Relaxed point defects in HfTa2C3 (P-3m1)

Each is one defect in a periodic cell, named by the atoms that it adds and removes. Nearby atoms may have rearranged, and its site needn't be the most stable one. Unless it was free, the lattice is the bulk crystal's, which may come from another functional.

Cu in place of one Hf atom (C27CuHf8Ta18), relaxed in r2SCAN:
54
Lattice="4.7923 -2.7669 -7.8161 0 5.5337 -7.8161 4.7923 2.7669 7.8161" pbc="T T T"
Cu 4.801 2.772 -15.162
Ta 4.796 0.946 -13.01
Ta 3.217 3.681 -13.01
Ta 6.377 3.681 -13.009
C 4.797 2.769 -11.731
C 4.797 0.915 -9.184
C 3.191 3.697 -9.184
C 6.402 3.696 -9.184
Hf 4.797 2.769 -7.829
C 3.196 1.845 -6.464
C 6.398 1.845 -6.465
C 4.797 4.618 -6.465
C 4.797 -0.884 -6.416
C 1.633 4.596 -6.416
C 7.962 4.597 -6.417
Ta 1.604 0.926 -5.173
Ta 7.989 0.926 -5.173
Ta 4.797 0.954 -5.173
Ta 3.225 3.677 -5.173
Ta 6.369 3.677 -5.172
Ta 4.797 6.456 -5.173
C 3.198 0.001 -3.915
C 6.396 0.001 -3.915
C 1.6 2.769 -3.915
C 4.797 2.769 -3.928
C 7.994 2.769 -3.915
C 3.199 5.538 -3.915
C 6.395 5.538 -3.915
Ta 4.797 -0.916 -2.655
Ta 3.231 1.865 -2.66
Ta 6.363 1.865 -2.661
Ta 1.605 4.612 -2.655
Ta 4.797 4.578 -2.661
Ta 7.989 4.612 -2.655
C 1.619 0.935 -1.418
C 4.797 0.921 -1.363
C 7.975 0.934 -1.418
C 3.196 3.693 -1.363
C 6.398 3.694 -1.363
C 4.797 6.44 -1.418
Hf 3.155 0.005 -0.016
Hf 6.438 0.005 -0.016
Hf 1.582 2.729 -0.016
Hf 8.011 2.73 -0.016
Hf 4.797 2.769 -0.004
Hf 3.224 5.573 -0.016
Hf 6.37 5.573 -0.016
C 3.191 1.842 1.355
C 6.403 1.842 1.355
C 4.797 4.624 1.355
C 4.797 2.769 3.901
Ta 3.24 1.871 5.203
Ta 6.355 1.87 5.202
Ta 4.797 4.568 5.202

Cu in place of one Ta atom (C27CuHf9Ta17), relaxed in r2SCAN:
54
Lattice="4.7923 -2.7669 -7.8161 0 5.5337 -7.8161 4.7923 2.7669 7.8161" pbc="T T T"
Ta 3.227 3.708 -12.964
Ta 6.358 3.708 -12.964
C 4.792 2.732 -11.765
Ta 3.212 1.884 -10.47
Ta 6.372 1.884 -10.47
Cu 4.792 4.611 -9.949
C 4.792 0.925 -9.189
C 3.138 3.657 -9.163
C 6.446 3.657 -9.163
Hf 4.792 2.768 -7.833
C 4.792 -0.922 -6.464
C 3.193 1.844 -6.458
C 6.392 1.844 -6.458
C 1.596 4.61 -6.458
C 4.792 4.611 -6.456
C 7.989 4.61 -6.458
Ta 3.192 3.688 -5.173
Ta 6.392 3.688 -5.173
Ta 4.792 6.459 -5.173
Ta 4.792 0.885 -5.148
C 3.165 0.017 -3.949
C 6.42 0.017 -3.949
C 1.596 2.766 -3.916
C 4.792 2.767 -3.919
C 7.989 2.766 -3.916
C 3.195 5.534 -3.919
C 6.389 5.534 -3.919
Ta 1.641 -0.927 -2.654
Ta 7.944 -0.927 -2.654
Ta 3.22 1.81 -2.654
Ta 6.364 1.81 -2.654
Ta 4.792 4.611 -2.641
C 1.6 0.921 -1.373
C 7.985 0.921 -1.373
C 3.196 3.69 -1.379
C 6.388 3.69 -1.379
C 4.792 6.454 -1.379
C 4.792 0.987 -1.347
Hf 3.196 -0.001 -0.017
Hf 6.389 -0.001 -0.017
Hf 1.597 2.767 -0.015
Hf 4.792 2.773 -0.004
Hf 7.987 2.767 -0.015
Hf 3.2 5.531 -0.004
Hf 6.385 5.531 -0.004
C 4.792 4.611 1.335
C 3.195 1.846 1.358
C 6.389 1.846 1.358
Ta 3.219 3.703 2.604
Ta 6.365 3.703 2.604
Ta 4.792 6.428 2.604
C 4.792 2.768 3.9
Ta 4.792 4.611 5.152
Hf 4.792 2.767 7.801

Cu in place of one C atom (C26CuHf9Ta18), relaxed in r2SCAN:
54
Lattice="4.7923 -2.7669 -7.8161 0 5.5337 -7.8161 4.7923 2.7669 7.8161" pbc="T T T"
Hf 4.797 2.769 -15.602
Cu 4.798 2.77 -11.722
C 4.797 0.918 -9.171
C 3.193 3.695 -9.171
C 6.401 3.695 -9.171
Hf 3.216 0.003 -7.814
Hf 6.378 0.003 -7.814
Hf 1.61 2.783 -7.814
Hf 4.797 2.769 -7.844
Hf 7.984 2.784 -7.814
Hf 3.191 5.522 -7.814
Hf 6.403 5.522 -7.814
C 4.797 -0.913 -6.457
C 1.608 4.611 -6.457
C 7.986 4.611 -6.457
C 3.203 1.849 -6.448
C 6.391 1.849 -6.449
C 4.797 4.61 -6.449
Ta 4.797 0.908 -5.17
Ta 3.185 3.7 -5.17
Ta 6.41 3.701 -5.17
Ta 1.621 0.936 -5.148
Ta 7.973 0.936 -5.149
Ta 4.797 6.437 -5.149
C 3.199 0.004 -3.906
C 6.396 0.004 -3.907
C 1.603 2.768 -3.906
C 4.797 2.769 -3.915
C 7.992 2.769 -3.906
C 3.201 5.537 -3.907
C 6.394 5.537 -3.906
Ta 3.18 1.836 -2.665
Ta 6.413 1.837 -2.664
Ta 4.797 4.636 -2.664
Ta 1.617 -0.929 -2.643
Ta 4.797 -0.771 -2.556
Ta 0.004 1.865 -2.643
Ta 1.731 4.54 -2.555
Ta 7.864 4.54 -2.556
C 1.598 0.923 -1.364
C 7.995 0.923 -1.364
C 4.797 6.463 -1.364
C 4.797 0.943 -1.347
C 3.216 3.682 -1.347
C 6.378 3.682 -1.347
Hf 4.796 2.769 0.001
C 6.377 1.857 1.35
C 4.797 4.594 1.35
C 3.216 1.856 1.35
Ta 1.731 0.999 2.559
Ta 7.864 0.999 2.56
Ta 4.797 6.311 2.56
C 4.797 2.769 3.918
Ta 3.185 1.839 5.174
